Relaxed structures: Fm-3m Au(111) on Pnma GeS(100)

9 cells of Au(111) on 4 of GeS(100), with [1-10] along [021]; the film is strained by +1.1% and −4.6% in the plane and +2.3% along its normal. The learned potential PET-MAD placed the film on the substrate, for up to three pairs of terminations. DFT then relaxed up to 6 Å on each side of the interface, with the rest of the substrate held and the rest of the film rigid, and the same atoms of each slab alone.

The interface (Au45Ge40S40), relaxed in r2SCAN+rVV10:
125
Lattice="7.2042 4.4093 0 -7.2042 4.4093 0 0 0 50.4" pbc="T T F"
Ge -0.901 2.646 7.017
Ge 2.701 2.646 7.017
Ge -0.901 7.055 7.017
Ge 2.701 7.055 7.017
S -6.301 4.247 7.328
S -2.699 4.247 7.328
S 0.903 4.247 7.328
S 4.505 4.247 7.328
S -0.897 2.056 9.359
S 2.705 2.056 9.359
S -0.897 6.465 9.359
S 2.705 6.465 9.359
Ge -6.3 4.867 9.66
Ge -2.698 4.867 9.66
Ge 0.904 4.867 9.66
Ge 4.506 4.867 9.66
Ge -4.503 3.83 12.382
Ge -0.9 3.83 12.382
Ge 2.702 3.83 12.382
Ge -0.901 8.239 12.382
S -2.702 2.235 12.677
S 0.9 2.235 12.677
S -2.702 6.644 12.677
S 0.901 6.644 12.677
S -4.503 4.44 14.747
S -0.9 4.44 14.747
S 2.702 4.44 14.747
S 6.304 4.44 14.747
Ge 0.9 1.626 15.042
Ge -2.702 6.035 15.042
Ge 0.901 6.035 15.042
Ge 4.503 6.035 15.042
Ge -4.503 2.784 17.641
Ge -0.901 2.784 17.641
Ge 2.702 2.784 17.641
Ge -0.9 7.193 17.641
S -6.304 4.379 17.937
S -2.702 4.379 17.937
S 0.901 4.379 17.937
S 4.503 4.379 17.937
S -0.9 2.174 20.006
S 2.702 2.174 20.006
S -0.901 6.584 20.006
S 2.702 6.584 20.006
Ge 0.9 0.579 20.302
Ge -2.702 4.988 20.302
Ge 0.9 4.988 20.302
Ge 4.503 4.988 20.302
Ge -4.503 3.83 22.901
Ge -0.9 3.83 22.901
Ge 2.702 3.83 22.901
Ge -0.901 8.239 22.901
S -2.702 2.235 23.196
S 0.9 2.235 23.196
S -2.702 6.644 23.196
S 0.901 6.644 23.196
S -4.503 4.44 25.266
S -0.9 4.44 25.266
S 2.702 4.44 25.266
S 6.304 4.44 25.266
Ge 0.9 1.626 25.561
Ge -2.702 6.035 25.561
Ge 0.901 6.035 25.561
Ge 4.503 6.035 25.561
Ge -4.466 2.748 28.173
Ge -0.9 2.728 28.247
Ge 2.664 2.745 28.176
Ge -0.902 7.133 28.213
S -6.29 4.299 28.494
S -2.673 4.319 28.541
S 0.873 4.318 28.544
S 4.486 4.298 28.499
S 2.661 2.169 30.547
S 2.744 6.585 30.545
S -0.901 2.044 30.649
S -0.901 6.665 30.628
Ge -6.256 4.917 30.908
Ge 4.452 4.92 30.91
Ge -2.701 5.072 30.986
Ge 0.903 5.082 30.983
Au -5.781 4.192 33.435
Au 3.926 4.187 33.429
Au -3.308 5.598 33.543
Au 1.451 5.588 33.545
Au -0.93 1.294 33.627
Au -3.399 2.697 33.617
Au 1.529 2.699 33.605
Au -0.936 4.124 33.621
Au -0.926 7.08 33.586
Au 3.162 2.701 35.94
Au 0.756 7.107 35.934
Au 0.74 1.22 35.988
Au -1.689 2.692 36.016
Au 0.731 4.148 36.012
Au -4.087 4.173 35.978
Au 5.546 4.155 35.964
Au -1.661 5.638 36.002
Au 3.129 5.601 35.973
Au -0.062 2.688 38.357
Au -2.463 4.157 38.357
Au 2.34 4.157 38.357
Au -4.865 5.627 38.357
Au -0.062 5.627 38.357
Au 4.741 5.627 38.357
Au -2.463 7.097 38.357
Au 2.34 7.097 38.357
Au -0.062 8.567 38.357
Au -0.859 1.212 40.789
Au -3.261 2.682 40.789
Au 1.542 2.682 40.789
Au -5.662 4.152 40.789
Au -0.859 4.152 40.789
Au 3.943 4.152 40.789
Au -3.261 5.622 40.789
Au 1.542 5.622 40.789
Au -0.859 7.091 40.789
Au 0.753 1.213 43.286
Au -1.649 2.683 43.286
Au 3.154 2.683 43.286
Au -4.05 4.153 43.286
Au 0.753 4.153 43.286
Au 5.556 4.153 43.286
Au -1.648 5.622 43.286
Au 3.154 5.622 43.286
Au 0.753 7.092 43.286

The strained slab of Fm-3m Au(111) alone (Au45), relaxed in r2SCAN+rVV10:
45
Lattice="7.2042 4.4093 0 -7.2042 4.4093 0 0 0 23.04" pbc="T T F"
Au -0.898 1.208 6.702
Au -3.3 2.677 6.702
Au 1.505 2.677 6.702
Au -5.701 4.147 6.702
Au -0.898 4.146 6.702
Au 3.905 4.148 6.702
Au -3.299 5.616 6.702
Au 1.503 5.617 6.702
Au -0.898 7.087 6.702
Au 0.764 1.206 9.138
Au -1.638 2.675 9.138
Au 3.166 2.676 9.138
Au -4.038 4.146 9.138
Au 0.764 4.145 9.138
Au 5.567 4.146 9.138
Au -1.637 5.615 9.138
Au 3.165 5.615 9.138
Au 0.765 7.085 9.138
Au -0.051 2.674 11.523
Au -2.453 4.144 11.523
Au 2.35 4.144 11.523
Au -4.854 5.613 11.523
Au -0.051 5.613 11.523
Au 4.751 5.613 11.523
Au -2.453 7.083 11.523
Au 2.35 7.083 11.523
Au -0.051 8.553 11.523
Au -0.849 1.198 13.955
Au -3.25 2.668 13.955
Au 1.553 2.668 13.955
Au -5.652 4.138 13.955
Au -0.849 4.138 13.955
Au 3.954 4.138 13.955
Au -3.25 5.608 13.955
Au 1.553 5.608 13.955
Au -0.849 7.077 13.955
Au 0.763 1.199 16.452
Au -1.638 2.669 16.452
Au 3.165 2.669 16.452
Au -4.039 4.139 16.452
Au 0.763 4.139 16.452
Au 5.566 4.139 16.452
Au -1.638 5.608 16.452
Au 3.165 5.608 16.452
Au 0.763 7.078 16.452
